Relaxed structures: amorphous SiO2/HfO2 with an oxide layer of 75% Ba and 25% Be

Each slab has the added oxide between SiO2 below and HfO2 above. Learned potentials melted, quenched and relaxed it. DFT then relaxed only its middle, for up to 12 steps.

A slab (Ba6Be2Hf24O104Si24), relaxed in r2SCAN:
160
Lattice="10.5 0 0 0 10.5 0 0 0 29" pbc="T T F"
O 8.34 2.939 5.114
O 9.342 5.638 5.353
O 2.795 9.296 5.544
O 4.373 0.968 5.702
O 0.444 3.66 5.712
O 0.24 7.899 5.678
Si 9.357 4.074 5.8
O 2.63 5.498 5.819
O 7.881 7.636 6.074
O 5.598 9.187 6.124
O 5.832 3.13 6.242
Si 9.432 7.019 6.221
Si 4.148 9.952 6.25
O 2.979 3.093 6.319
Si 1.805 4.212 6.444
O 5.072 6.774 6.412
Si 1.552 8.604 6.417
Si 7.42 2.819 6.522
Si 4.413 2.364 6.551
Si 6.339 7.835 6.689
Si 3.541 6.37 6.867
O 8.438 3.956 7.198
O 2.469 7.542 7.282
O 0.802 9.751 7.281
O 7.462 1.465 7.456
O 9.897 6.681 7.761
O 3.784 10.035 7.842
O 1.189 4.68 7.901
O 4.423 2.023 8.139
O 3.766 5.393 8.142
O 6.7 7.83 8.266
Si 0.62 0.262 8.52
O 9.77 1.144 8.506
O 1.883 1.278 8.52
Si 3.447 0.871 8.704
Si 0.252 5.694 8.762
Si 8.202 1.289 8.91
O 6.517 4.816 9.27
O 7.611 10.352 9.375
O 9.452 4.813 9.483
Si 4.866 5.102 9.493
Si 7.133 8.81 9.53
O 7.958 2.595 9.747
O 0.671 9.864 9.812
O 0.564 6.755 9.938
Si 7.966 4.217 9.965
O 3.953 0.513 10.205
O 8.451 8.083 10.22
O 5.728 8.917 10.388
O 4.209 3.976 10.514
O 4.718 6.263 10.668
O 2.875 8.757 10.771
Si 9.887 7.483 10.867
Si 4.286 9.569 10.937
Si 1.444 9.493 11.197
O 7.845 4.242 11.585
Ba 1.631 2.792 11.712
Si 4.102 5.112 11.836
O 0.265 8.498 11.774
O 9.253 6.457 11.903
O 1.638 0.19 12.186
O 6.442 2.164 12.332
O 2.596 5.144 12.304
O 4.589 9.648 12.499
O 9.229 2.031 12.633
Si 7.825 2.895 12.625
Ba 6.507 7.155 12.736
O 10.439 4.382 13.052
O 5.117 5.218 13.082
Be 5.336 1.855 13.299
Si 9.806 5.814 13.311
O 3.891 2.415 13.493
O 0.316 6.843 14.114
Si 4.576 9.932 14.129
O 7.911 3.408 14.188
O 5.601 0.67 14.293
O 8.497 6.195 14.282
O 1.46 2.204 14.389
Hf 9.921 2.852 14.527
O 3.143 0.099 14.6
Ba 0.711 9.807 14.624
Si 3.014 1.786 14.719
O 5.049 8.583 14.823
Ba 2.28 5.438 15.039
Be 9.561 7.051 15.07
Ba 7.587 10.099 15.415
O 10.239 4.482 15.619
O 9.612 1.279 15.729
Ba 6.486 4.724 15.902
O 9.414 8.287 15.85
O 3.509 2.173 16.206
O 6.137 6.947 17.219
O 5.99 2.636 17.296
O 0.733 6.504 17.305
O 3.346 6.747 17.277
O 5.901 10.05 17.332
O 0.607 9.985 17.411
O 0.819 2.917 17.468
O 3.371 9.948 17.519
Hf 10.106 4.726 17.584
Hf 4.646 1.153 17.69
Hf 4.63 8.252 17.716
O 8.62 10.037 17.688
Hf 9.936 1.265 17.846
O 8.722 3.194 17.816
O 8.745 6.248 17.841
Hf 9.89 8.202 17.851
Hf 2.129 6.475 18.903
Hf 7.101 2.824 18.982
Hf 7.114 6.669 18.957
Hf 1.958 9.963 18.976
Hf 1.953 3.072 19.117
Hf 7.156 10.008 19.075
O 6.73 4.751 19.166
O 0.872 8.21 19.238
O 0.816 1.195 19.346
O 3.349 1.454 19.271
O 0.688 4.774 19.298
O 5.947 8.352 19.332
O 5.946 1.14 19.363
O 3.24 4.682 19.401
O 8.554 1.266 19.479
O 3.372 8.193 19.452
O 8.553 8.244 19.464
O 2.208 3 21.143
O 7.46 3 21.133
O 2.209 6.499 21.144
O 7.46 6.5 21.133
O 2.208 10.002 21.144
O 7.459 10.001 21.134
O 4.734 2.996 21.338
O 9.987 2.997 21.333
O 4.734 6.495 21.336
O 9.988 6.497 21.331
O 4.734 9.996 21.338
O 9.986 9.995 21.334
Hf 3.621 1.246 21.63
Hf 8.873 1.246 21.618
Hf 3.621 4.745 21.63
Hf 8.873 4.747 21.618
Hf 3.622 8.245 21.628
Hf 8.874 8.246 21.617
Hf 0.956 2.995 22.726
Hf 6.21 2.995 22.72
Hf 0.956 6.495 22.725
Hf 6.21 6.495 22.719
Hf 0.956 9.995 22.726
Hf 6.21 9.995 22.72
O 2.25 1.249 23.102
O 7.503 1.248 23.09
O 10.309 1.246 23.146
O 2.25 4.746 23.101
O 7.503 4.748 23.088
O 10.309 4.747 23.147
O 2.251 8.248 23.1
O 7.502 8.247 23.087
O 10.309 8.245 23.148
O 5.063 1.245 23.151
O 5.063 4.746 23.151
O 5.063 8.245 23.151

A slab (Ba6Be2Hf24O104Si24), relaxed in r2SCAN:
160
Lattice="10.5 0 0 0 10.5 0 0 0 29" pbc="T T F"
O 6.88 1.986 5.273
O 9.453 3.037 5.262
O 0.9 5.006 5.366
O 8.8 5.603 5.487
O 7.811 8.13 5.508
O 8.746 0.333 5.646
O 3.539 5.602 5.664
Si 8.409 1.913 5.849
O 6.226 5.941 5.766
O 4.389 0.881 5.925
Si 9.922 4.499 5.883
O 1.839 7.519 5.877
O 4.967 3.49 5.972
Si 2.026 5.938 6.13
Si 7.684 6.596 6.109
Si 5.539 1.998 6.196
O 10.185 8.838 6.195
O 2.057 10.131 6.177
Si 4.941 5.082 6.282
Si 8.664 9.329 6.256
Si 1.22 8.806 6.619
Si 3.386 0.126 6.967
O 8.416 2.32 7.42
O 10.035 4.465 7.511
O 5.978 1.661 7.741
O 1.813 5.718 7.731
O 7.998 6.759 7.724
O 3.985 9.291 7.652
O 8.048 9.364 7.776
O 4.933 5.23 7.886
O 3.024 1.074 8.21
O 1.264 8.725 8.241
O 1.68 3.224 8.309
Si 0.859 4.606 8.425
O 5.887 7.891 8.435
Si 7.259 2.281 8.535
Si 7.469 8.053 8.576
Si 4.512 8.521 8.954
Si 2.779 2.366 9.106
O 6.731 3.727 9.115
Si 5.235 4.379 9.207
O 4.135 3.209 9.413
O 3.249 7.637 9.44
Si 1.785 8.341 9.733
O 7.788 1.429 9.772
O 0.438 4.859 9.93
O 8.001 8.085 10.082
O 4.846 9.339 10.353
O 2.303 1.84 10.544
O 5.194 5.378 10.476
O 10.306 0.918 10.586
O 1.831 9.717 10.597
O 0.995 7.26 10.65
Si 8.771 1.234 11.075
Si 1.308 0.669 11.179
Si 1.049 5.699 11.18
O 2.628 5.263 11.374
Si 8.004 8.712 11.588
O 8.216 10.311 11.687
Si 4.167 5.644 11.755
Si 4.898 8.692 11.857
O 4.193 7.253 12.039
O 8.683 2.466 12.072
O 6.469 8.472 12.181
O 0.168 5.335 12.448
Ba 7.773 4.987 12.461
O 8.897 7.904 12.6
O 1.492 0.947 12.729
O 4.771 4.779 12.948
Ba 4.107 1.988 13.04
O 4.263 9.689 12.978
Ba 0.16 2.825 13.901
Ba 0.299 7.189 14.273
O 2.236 8.611 14.466
Si 3.634 9.28 14.502
Ba 7.462 8.767 14.733
O 7.801 6.124 14.789
O 6.197 0.967 14.856
O 7.712 3.403 14.862
O 4.812 8.338 15.175
O 8.727 1.04 15.289
O 3.685 2.924 15.265
O 3.785 0.192 15.376
O 1.627 5.038 15.395
Si 7.37 1.925 15.502
Ba 4.353 5.387 15.564
Be 5.28 0.274 15.879
O 1.157 1.33 15.856
Hf 8.166 4.91 16.258
O 9.416 8.9 16.305
Hf 10.113 0.331 16.584
Hf 2.918 1.858 16.644
O 9.819 6.201 16.657
Be 5.022 8.428 16.713
O 6.828 2.212 16.997
O 9.755 3.716 17.03
Hf 0.908 4.945 17.136
O 5.519 9.867 17.153
O 6.559 5.02 17.356
O 5.018 7.206 17.563
O 1.712 3.125 17.741
O 0.846 9.578 17.666
O 1.454 6.794 17.868
Hf 10.032 7.814 17.891
O 9.491 1.107 18.207
O 4.18 2.986 18.156
O 3.231 0.575 18.39
O 8.238 7.258 18.52
Hf 6.206 3.155 18.685
Hf 6.404 6.623 18.886
Hf 9.857 2.899 19.011
Hf 4.948 10.096 19.138
O 8.089 3.521 19.157
O 3.19 5.191 19.337
Hf 1.679 10.145 19.305
O 3.259 8.776 19.415
Hf 2.679 3.351 19.521
O 0.689 4.489 19.61
Hf 2.455 6.976 19.583
O 5.803 1.328 19.694
O 1.062 1.551 19.814
O 5.863 4.908 19.794
O 0.697 8.272 19.789
O 5.908 8.44 19.765
O 4.377 3.14 21.393
O 9.627 3.135 21.385
O 4.377 6.64 21.392
O 9.625 6.638 21.385
O 4.379 10.142 21.392
O 9.628 10.14 21.389
O 1.657 3.141 21.58
O 6.906 3.142 21.586
O 1.657 6.639 21.585
O 6.907 6.643 21.592
O 1.658 10.139 21.584
O 6.908 10.144 21.587
Hf 0.543 1.389 21.866
Hf 5.792 1.393 21.876
Hf 0.544 4.888 21.867
Hf 5.795 4.892 21.877
Hf 0.545 8.389 21.868
Hf 5.795 8.394 21.875
Hf 3.128 3.139 22.976
Hf 8.382 3.14 22.974
Hf 3.131 6.639 22.977
Hf 8.384 6.64 22.976
Hf 3.13 10.139 22.976
Hf 8.382 10.142 22.975
O 9.68 1.39 23.345
O 9.68 4.888 23.342
O 4.428 8.389 23.348
O 9.681 8.385 23.344
O 1.985 1.392 23.392
O 4.428 1.39 23.352
O 7.237 1.393 23.4
O 1.986 4.889 23.397
O 4.429 4.891 23.351
O 7.239 4.891 23.403
O 1.986 8.39 23.398
O 7.238 8.396 23.402

A slab (Ba6Be2Hf24O104Si24), relaxed in r2SCAN:
160
Lattice="10.5 0 0 0 10.5 0 0 0 30" pbc="T T F"
O 8.882 0.385 5.411
O 0.942 1.291 5.505
O 3.593 0.827 5.638
O 0.524 9.231 5.634
O 6.196 0.616 5.724
O 0.556 6.672 5.866
Si 10.387 0.167 5.991
O 2.601 3.229 6.147
Si 2.325 1.642 6.247
O 7.774 2.646 6.204
Si 7.65 1.052 6.257
O 9.667 4.363 6.362
O 2.803 8.039 6.37
Si 1.197 8.036 6.487
Si 4.857 0.524 6.622
O 7.023 5.058 6.627
O 5.389 7.23 6.553
Si 0.125 5.529 6.932
Si 8.195 3.984 6.983
O 4.294 5.002 6.958
Si 5.708 5.776 7.215
Si 4.173 8.086 7.231
O 4.696 9.592 7.323
Si 2.924 4.26 7.362
O 10.269 0.291 7.602
O 1.544 5.079 7.592
O 7.701 0.554 7.809
O 2.305 1.253 7.85
O 4.858 1.587 7.88
O 9.619 6.216 8.026
O 0.794 8.129 8.084
O 8.791 8.791 8.506
Si 8.999 10.402 8.512
O 8.339 3.732 8.58
O 3.883 7.493 8.725
Si 3.509 1.893 8.757
O 3.242 3.494 8.767
O 5.988 5.991 8.803
Si 9.894 7.629 8.762
Si 7.04 4.658 9.451
O 9.274 0.397 9.993
O 6.119 3.444 10.048
O 3.968 1.698 10.288
O 9.832 7.282 10.34
Si 3.904 7.546 10.393
O 7.813 5.486 10.566
O 3.448 6.009 10.748
O 2.678 8.519 10.942
O 1.374 0.284 11.03
O 10.403 2.466 11.011
Si 5.076 2.658 11.044
O 5.244 7.965 11.143
Si 10.346 0.84 11.185
Si 9.04 6.214 11.326
Ba 7.36 9.365 11.425
O 1.914 4.106 11.691
O 10.027 5.036 11.79
Si 2.272 9.731 11.946
O 5.782 1.543 12.008
Si 0.394 3.683 11.962
O 4.43 3.819 11.983
Si 3.239 4.995 11.973
O 9.626 0.174 12.439
O 8.401 7.15 12.459
O 3.668 10.389 12.534
Si 5.022 0.593 13.177
O 1.383 9.353 13.243
O 0.275 3.093 13.445
O 3.311 5.704 13.417
O 6.087 9.96 13.617
Be 10.359 9.899 13.66
Be 9.041 7.37 13.871
Ba 5.129 7.62 14.218
O 4.543 1.508 14.384
O 9.52 8.723 14.363
O 9.416 6.038 14.527
O 0.002 0.695 14.794
Si 10.489 2.303 14.825
Ba 4.72 3.883 14.861
Ba 1.29 6.909 15.104
Ba 2.555 0.347 15.518
O 9.19 2.911 15.509
O 1.331 2.711 15.725
O 3.201 8.445 15.765
Hf 8.665 4.886 15.889
O 7.032 6.402 15.898
O 6.923 3.725 15.96
Ba 8.148 10.278 16.001
O 0.197 4.891 16.687
O 2.962 4.44 16.779
Si 1.419 3.882 16.861
O 5.007 2.329 17.693
O 4.832 7.246 17.674
Hf 6.635 6.714 17.824
Hf 3.29 8.437 17.761
Hf 6.78 3.332 17.873
O 8.08 5.025 17.922
O 7.7 8.434 17.919
O 4.777 9.958 17.876
O 1.851 7.021 17.995
O 1.919 10.092 17.979
O 7.429 1.402 18.077
O 1.611 3.131 18.31
O 5.446 4.79 18.427
Hf 3.768 3.732 18.581
Hf 5.419 0.732 19.03
O 9.658 10.297 18.963
O 9.783 6.871 19.079
O 9.571 3.314 19.351
Hf 8.753 8.568 19.618
Hf 8.745 1.47 19.732
O 3.607 1.788 19.729
Hf 8.893 5.222 19.793
Hf 1.254 10.209 19.802
Hf 1.294 6.894 19.856
O 2.853 8.547 19.925
O 7.093 3.076 20.044
O 2.829 4.905 19.961
O 7.332 6.744 20.016
O 7.169 10.403 20.086
Hf 0.999 3.349 20.207
O 0.382 1.457 20.435
O 0.297 8.591 20.451
O 0.296 5.179 20.589
O 4.828 10.366 21.059
O 4.792 6.853 21.242
O 4.759 3.397 21.337
O 8.271 1.538 21.721
O 8.202 5.01 21.712
O 8.219 8.589 21.674
Hf 3.842 1.612 21.817
O 2.283 3.207 21.822
Hf 3.834 5.148 21.817
O 2.329 6.842 21.81
Hf 3.783 8.581 21.761
O 2.36 10.389 21.762
Hf 6.722 3.333 22.077
Hf 6.722 6.836 22.076
Hf 6.722 10.334 22.08
O 5.832 1.583 22.702
O 10.307 3.324 22.733
O 5.834 5.084 22.695
O 10.306 6.829 22.736
O 5.831 8.583 22.703
O 10.306 10.327 22.745
Hf 9.244 1.581 23.449
Hf 9.246 5.082 23.437
Hf 9.244 8.582 23.445
O 2.884 1.579 23.623
O 2.886 5.083 23.621
O 2.888 8.582 23.633
Hf 1.558 3.329 23.67
Hf 1.559 6.83 23.672
Hf 1.559 10.327 23.675
O 8.03 3.331 23.796
O 8.028 6.826 23.792
O 8.027 10.328 23.802
O 0.519 1.582 24.518
O 0.519 5.077 24.509
O 0.518 8.576 24.517

A slab (Ba6Be2Hf24O104Si24), relaxed in r2SCAN:
160
Lattice="10.5 0 0 0 10.5 0 0 0 29" pbc="T T F"
O 8.595 2.858 5.139
O 0.786 3.398 5.315
O 10.207 0.818 5.403
O 5.875 2.416 5.46
O 2.65 5.409 5.478
O 3.262 2.797 5.614
Si 10.053 2.413 5.741
O 3.583 8.041 5.687
O 1.741 9.798 5.679
O 4.184 0.282 5.899
Si 7.246 3.088 6.04
Si 2.167 3.931 6.019
Si 4.482 1.883 6.144
O 9.866 8.601 6.098
Si 0.245 10.005 6.213
O 7.181 4.684 6.323
O 5.073 6.066 6.251
Si 3.532 6.531 6.291
O 7.477 7.368 6.289
Si 3.209 9.513 6.275
Si 6.567 6.095 6.826
Si 8.673 8.107 7.121
O 7.49 2.323 7.449
O 10.048 2.59 7.351
O 4.572 2.184 7.734
O 2.063 4.099 7.653
O 2.935 6.519 7.812
O 0.291 10.341 7.804
O 3.147 9.309 7.877
O 8.343 9.506 7.916
Si 8.811 2.454 8.371
O 6.499 6.269 8.447
O 8.938 7.068 8.391
Si 2.335 5.307 8.724
Si 9.527 10.202 8.813
O 8.774 3.811 9.209
O 9.05 1.166 9.319
Si 4.486 1.794 9.28
Si 7.643 6.874 9.427
Si 3.592 9.478 9.428
O 4.662 0.218 9.484
O 1.008 5.722 9.529
O 3.505 4.871 9.783
O 5.44 2.913 10.028
O 3.147 2.35 10.113
O 4.339 8.222 10.118
O 7.266 8.311 10.106
O 9.915 9.352 10.108
O 2.303 9.798 10.371
O 7.844 5.787 10.612
Si 4.092 3.639 10.653
Si 8.5 4.301 10.716
Si 0.631 5.703 11.117
O 7.128 0.351 11.421
O 9.963 4.57 11.399
O 7.732 3.142 11.483
O 10.432 7.12 11.486
Si 7.169 9.23 11.466
Si 10.034 8.675 11.562
Si 4.5 7.833 11.722
O 1.843 5.263 12.014
O 4.489 6.296 11.977
Si 2.274 9.745 12.033
Ba 0.884 2.229 12.065
Si 7.503 1.734 12.348
O 4.199 3.78 12.26
O 5.876 8.635 12.257
O 8.562 8.792 12.287
O 0.673 9.437 12.408
O 3.224 8.509 12.501
Be 3.338 5.45 12.646
O 2.679 0.564 12.747
O 8.864 1.467 13.1
O 6.133 2.088 13.18
Si 4.973 3.156 13.697
O 3.151 5.379 14.138
O 1.077 2.754 14.388
O 3.865 2.308 14.468
O 5.607 4.306 14.64
Ba 7.534 7.814 14.771
Be 2.483 2.783 15.033
Ba 0.86 5.257 15.011
O 5.202 7.435 15.051
Ba 4.276 10.167 15.064
Ba 10.074 0.754 15.329
Hf 4.325 5.858 15.636
O 7.276 10.001 15.614
O 2.002 10.441 16.154
O 2.52 3.635 16.314
O 2.646 6.606 16.476
Ba 6.895 3.27 16.954
O 8.46 1.306 17.403
O 8.296 5.357 17.488
O 5.431 5.504 17.507
O 8.507 8.326 17.547
O 5.636 1.031 17.556
Hf 7.248 10.195 17.583
O 0.448 5.057 17.73
O 0.439 1.601 17.756
O 5.921 8.47 17.778
O 0.869 8.497 18
Hf 1.656 3.285 18.055
Hf 1.755 10.461 18.065
Hf 7.226 6.841 18.183
Hf 1.797 6.628 18.271
O 2.856 1.798 18.666
O 3.517 9.934 18.808
O 2.763 4.722 18.905
Hf 4.679 1.344 19.266
Hf 9.494 1.548 19.251
O 8.446 3.278 19.297
Hf 9.542 4.962 19.29
O 3.434 7.047 19.303
Hf 9.751 8.542 19.322
O 8.517 10.193 19.349
Hf 4.59 5.143 19.351
Hf 4.753 8.547 19.395
O 5.402 3.266 19.594
O 8.522 6.796 19.673
O 0.446 3.306 19.805
O 5.906 6.727 19.838
O 0.508 10.317 19.803
O 0.497 6.712 19.86
O 5.846 10.26 19.889
O 4.588 1.519 21.479
O 9.838 1.524 21.473
O 4.584 5.022 21.476
O 9.833 5.024 21.474
O 4.586 8.522 21.479
O 9.836 8.516 21.476
O 1.863 1.517 21.675
O 7.115 1.519 21.666
O 1.861 5.019 21.679
O 7.111 5.019 21.667
O 1.863 8.512 21.677
O 7.113 8.519 21.667
Hf 0.749 3.268 21.96
Hf 5.997 3.268 21.957
Hf 0.747 6.765 21.966
Hf 5.997 6.769 21.956
Hf 0.75 10.266 21.96
Hf 5.997 10.269 21.961
Hf 3.334 1.516 23.064
Hf 8.584 1.519 23.056
Hf 3.335 5.016 23.065
Hf 8.581 5.018 23.058
Hf 3.335 8.515 23.066
Hf 8.582 8.517 23.058
O 4.628 3.268 23.43
O 9.876 3.27 23.429
O 4.631 6.769 23.433
O 9.876 6.767 23.438
O 4.628 10.271 23.436
O 9.876 10.271 23.427
O 2.186 3.267 23.491
O 7.434 3.268 23.484
O 2.188 6.766 23.497
O 7.435 6.769 23.482
O 2.186 10.264 23.489
O 7.436 10.269 23.484

A slab (Ba6Be2Hf24O104Si24), relaxed in r2SCAN:
160
Lattice="10.5 0 0 0 10.5 0 0 0 29" pbc="T T F"
O 2.804 2.815 5.221
O 8.186 3.61 5.202
O 4.209 0.537 5.432
O 5.684 2.677 5.368
O 0.268 4.088 5.542
O 9.304 6.249 5.459
O 7.726 0.898 5.586
O 0.856 7.983 5.643
Si 4.201 2.12 5.794
Si 7.235 2.443 5.877
Si 9.264 4.665 5.875
O 8.827 8.846 5.885
O 6.186 9.282 5.864
O 3.549 8.567 5.952
Si 1.425 3.113 6.113
Si 9.853 7.605 6.195
Si 4.667 9.713 6.253
Si 7.643 9.903 6.278
O 0.707 1.694 6.506
Si 2.077 8.446 6.627
O 1.689 9.894 7.232
O 4.124 2.274 7.4
O 8.797 4.752 7.43
O 7.365 2.613 7.499
O 1.978 3.761 7.498
Si 0.971 0.713 7.789
O 10.065 7.369 7.821
O 4.688 10.034 7.841
O 2.145 7.383 7.86
O 7.71 10.076 7.888
Si 2.926 2.761 8.367
Si 7.881 3.848 8.417
O 10.11 0.345 8.552
O 6.975 7.54 8.621
O 1.993 1.491 8.797
Si 0.854 7.152 8.824
O 6.867 4.952 9.013
Si 7.391 9.037 9.069
Si 4.63 9.807 9.45
O 8.482 3.027 9.698
O 0.78 8.574 9.679
O 3.483 3.375 9.773
O 0.92 5.887 9.792
Si 6.725 6.379 9.761
Si 10.172 9.769 9.837
O 8.768 8.901 9.909
O 3.798 8.528 9.969
O 6.165 9.611 9.955
O 5.156 6.412 10.207
O 3.957 0.513 10.272
O 5.961 2.766 10.298
Si 7.43 2.501 10.919
Si 4.6 3.328 11.008
O 7.722 6.628 11.017
Si 4.117 7.339 11.031
O 10.36 0.062 11.168
O 7.743 0.907 11.185
Ba 0.028 2.664 11.407
Si 1.133 6.143 11.435
Be 8.883 7.65 11.512
O 2.621 6.929 11.556
Si 3.491 0.827 11.804
O 10.381 7.091 11.88
O 4.614 4.581 11.979
O 2.009 1.2 12.174
O 4.355 2.146 12.159
O 7.806 3.35 12.193
O 1.249 4.778 12.214
O 5 7.826 12.354
O 8.556 8.886 12.472
Si 7.961 10.389 12.454
O 3.857 10.069 12.8
Ba 1.035 9.291 13.038
O 6.447 10.114 13.096
Ba 6.651 5.209 13.265
Si 5.128 9.177 13.271
O 8.788 0.76 13.569
Ba 2.59 3.419 13.908
O 10.097 3.168 14.259
Si 9.674 1.683 14.633
O 0.553 0.793 14.751
O 5.146 8.735 14.831
O 2.507 9.244 15.458
O 3.98 4.268 15.767
Ba 7.503 9.659 15.756
O 6.995 4.051 15.862
O 8.693 1.58 15.959
Be 7.295 2.488 16.387
O 10.392 9.106 16.412
Hf 1.278 0.046 16.46
O 6.101 1.457 16.532
Ba 9.749 4.621 16.615
Hf 4.024 8.678 16.586
Hf 5.412 4.627 16.911
O 5.166 6.743 17.024
O 0.566 2.038 17.151
O 3.153 10.476 17.563
O 8.457 7.149 17.685
O 8.116 2.937 17.881
O 2.96 7.529 17.895
O 5.542 9.608 17.883
Hf 4.906 1.183 18.121
Hf 9.479 1.367 18.128
O 8.453 10.071 18.096
O 0.365 6.411 18.314
Hf 10.034 8.391 18.27
O 5.311 3.183 18.388
O 0.605 10.413 18.503
O 6.28 5.345 19.006
Hf 4.778 6.895 19.032
O 6.351 1.169 19.539
Hf 7.86 6.526 19.479
Hf 1.893 6.723 19.494
Hf 7.103 9.78 19.549
Hf 7.115 3.211 19.565
Hf 2.364 10.023 19.554
O 3.55 5.484 19.726
O 6.315 7.939 19.763
O 0.973 8.427 19.826
O 3.579 1.08 19.892
O 8.891 1.614 19.997
O 8.632 4.74 19.968
O 3.59 8.385 20.035
O 8.783 8.395 19.998
O 2.299 3.114 21.626
O 7.55 3.122 21.629
O 2.305 6.62 21.625
O 7.553 6.618 21.631
O 2.303 10.125 21.63
O 7.554 10.118 21.63
O 4.828 3.117 21.823
O 10.078 3.119 21.826
O 4.831 6.62 21.827
O 10.081 6.617 21.819
O 4.832 10.119 21.821
O 10.08 10.118 21.828
Hf 3.713 1.367 22.113
Hf 8.966 1.368 22.114
Hf 3.717 4.868 22.109
Hf 8.964 4.869 22.114
Hf 3.718 8.37 22.111
Hf 8.966 8.367 22.114
Hf 1.052 3.117 23.213
Hf 6.299 3.117 23.213
Hf 1.052 6.617 23.209
Hf 6.303 6.618 23.217
Hf 1.052 10.118 23.215
Hf 6.301 10.118 23.213
O 2.345 1.37 23.589
O 5.152 1.367 23.64
O 7.593 1.371 23.584
O 10.403 1.369 23.641
O 2.346 4.867 23.579
O 5.154 4.868 23.638
O 7.596 4.87 23.589
O 10.405 4.871 23.639
O 2.346 8.37 23.581
O 5.155 8.372 23.641
O 7.596 8.368 23.587
O 10.405 8.365 23.64

A slab (Ba6Be2Hf24O104Si24), relaxed in r2SCAN:
160
Lattice="10.5 0 0 0 10.5 0 0 0 29" pbc="T T F"
O 7.322 1.73 5.16
O 6.641 9.567 5.24
O 9.236 10.458 5.269
O 7.495 7.1 5.426
O 0.609 8.67 5.385
O 7.77 4.581 5.478
O 1.306 0.767 5.629
Si 7.697 0.242 5.713
O 10.034 6.24 5.692
O 4.83 7.526 5.828
O 2.22 6.694 5.886
Si 0.179 10.134 5.924
Si 6.352 8.117 5.972
O 3.028 2.708 6.099
Si 7.357 3.101 6.067
Si 8.454 5.959 6.068
O 4.219 4.967 6.188
Si 0.727 7.261 6.186
Si 3.73 6.478 6.452
O 5.844 3.1 6.684
Si 1.938 1.7 6.801
Si 4.263 3.494 6.855
O 8.655 2.882 6.995
O 7.672 0.173 7.347
O 0.671 2.4 7.602
O 6.643 8.289 7.555
O 0.143 10.117 7.554
O 8.443 6.073 7.702
O 0.541 7.594 7.787
O 2.887 0.908 7.887
O 3.634 6.554 8.05
Si 9.725 2.888 8.183
O 3.903 3.24 8.447
Si 7.491 9.409 8.356
Si 0.024 8.908 8.634
O 10.012 4.357 8.818
O 8.89 8.696 8.802
Si 3.629 1.755 9.086
Si 9.048 5.651 9.149
O 9.202 1.873 9.295
O 5.063 1.077 9.37
Si 4.03 6.113 9.559
O 6.882 9.797 9.787
O 5.111 4.875 9.889
O 10.198 6.46 10.023
O 0.622 9.352 10.027
O 7.704 5.795 10.126
O 2.548 5.846 10.205
O 5.117 7.15 10.302
Si 6.083 0.539 10.481
O 2.787 1.781 10.455
Si 6.142 5.858 10.732
O 7.154 1.667 10.916
Si 8.776 1.757 10.85
Si 1.081 6.069 10.873
Be 0.327 10.254 11.252
O 9.445 0.425 11.428
O 9.256 3.111 11.585
Ba 8.729 8.288 11.693
O 0.723 4.838 11.835
O 1.256 7.373 11.766
O 5.403 10.41 11.771
Si 2.772 2.214 12.055
O 6.21 5.782 12.329
O 1.153 2.311 12.39
O 3.564 3.523 12.379
O 3.384 8.879 12.412
Si 0.034 3.518 12.523
O 0.841 9.778 12.626
Si 1.836 8.527 12.748
Si 4.301 10.147 12.937
O 3.287 0.941 12.971
Ba 3.606 5.556 13.629
Be 6.933 6.241 13.666
O 7.973 7.307 13.685
O 10.099 3.647 14.032
O 1.811 7.796 14.16
O 5.022 9.908 14.323
Ba 0.464 1.181 14.905
O 6.453 5.809 15.109
Ba 7.113 8.814 15.587
O 8.55 0.539 15.76
O 1.56 5.429 15.818
O 2.369 2.54 15.988
O 4.307 4.754 15.993
Ba 9.126 5.007 16.008
Hf 1.328 7.384 16.042
O 9.997 8.267 16.065
Ba 4.544 1.226 16.226
Si 5.749 5.272 16.49
O 2.933 8.289 16.681
Hf 2.627 4.134 17.017
O 6.675 4.161 17.213
O 9.742 2.833 17.413
Hf 8.71 1.036 17.597
O 5.594 6.513 17.592
O 5.155 9.589 17.719
O 6.647 1.372 17.813
O 0.411 6.803 17.86
O 0.053 10.302 17.898
Hf 9.583 8.384 18.046
O 8.105 7.094 18.068
O 4.224 3.218 18.241
Hf 4.095 7.89 18.23
O 3.008 6.033 18.473
O 8.035 9.748 18.523
O 1.654 3.449 18.711
O 2.898 0.802 18.993
Hf 6.595 3.138 19.116
Hf 6.238 10.26 19.224
Hf 9.97 3.289 19.356
O 8.127 4.636 19.403
Hf 6.902 6.283 19.437
O 8.309 2.073 19.489
Hf 1.474 6.655 19.518
O 2.621 8.485 19.467
Hf 1.334 10.225 19.467
Hf 3.147 2.587 19.694
O 5.664 8.241 19.857
O 0.114 8.411 19.908
O 0.353 1.464 20.026
O 5.359 1.528 20.012
O 5.57 4.846 19.96
O 0.246 5.069 20.041
O 1.547 3.157 21.603
O 6.795 3.162 21.596
O 1.549 6.663 21.602
O 6.797 6.659 21.594
O 1.548 10.159 21.607
O 6.797 10.159 21.596
O 4.266 3.16 21.788
O 9.521 3.161 21.796
O 4.271 6.661 21.796
O 9.519 6.663 21.791
O 4.27 10.163 21.789
O 9.522 10.16 21.796
Hf 0.138 1.411 22.088
Hf 5.386 1.412 22.075
Hf 0.134 4.913 22.081
Hf 5.383 4.91 22.078
Hf 0.138 8.411 22.087
Hf 5.386 8.412 22.076
Hf 2.8 3.159 23.186
Hf 8.047 3.16 23.182
Hf 2.8 6.66 23.186
Hf 8.047 6.66 23.181
Hf 2.804 10.16 23.187
Hf 8.05 10.159 23.182
O 6.754 1.413 23.549
O 1.505 1.412 23.564
O 3.949 1.411 23.605
O 9.195 1.41 23.609
O 1.502 4.915 23.554
O 3.944 4.906 23.606
O 6.75 4.911 23.553
O 9.192 4.913 23.605
O 1.508 8.409 23.561
O 3.95 8.414 23.605
O 6.754 8.411 23.55
O 9.196 8.408 23.609
